Relaxed point defects in Y3IrC (Pnma)

Each is one defect in a periodic cell, named by the atoms that it adds and removes. Nearby atoms may have rearranged, and its site needn't be the most stable one. Unless it was free, the lattice is the bulk crystal's, which may come from another functional.

One interstitial He atom (C4HeIr4Y12), relaxed in r2SCAN with the lattice free:
21
Lattice="-0.0049 0 6.5554 7.0146 0 -0.0051 0 9.4209 0" pbc="T T T"
C 0.06 4.663 0.033
C 0.06 9.361 0.033
Ir 4.119 7.012 0.22
Y 0.313 2.302 0.711
Y 2.251 5.179 1.252
Y 2.251 8.845 1.252
Y 5.754 5.194 2.081
Y 5.754 8.831 2.081
Y 3.97 2.302 2.507
Ir 0.624 7.012 3.127
C 3.564 4.639 3.303
C 3.564 9.385 3.303
He 2.116 2.302 3.544
Ir 6.45 2.302 3.517
Y 3.301 7.012 3.988
Y 1.356 0.414 4.554
Y 1.356 4.19 4.554
Y 4.872 0.465 5.365
Y 4.872 4.139 5.365
Y 6.777 7.012 5.891
Ir 2.997 2.302 6.422
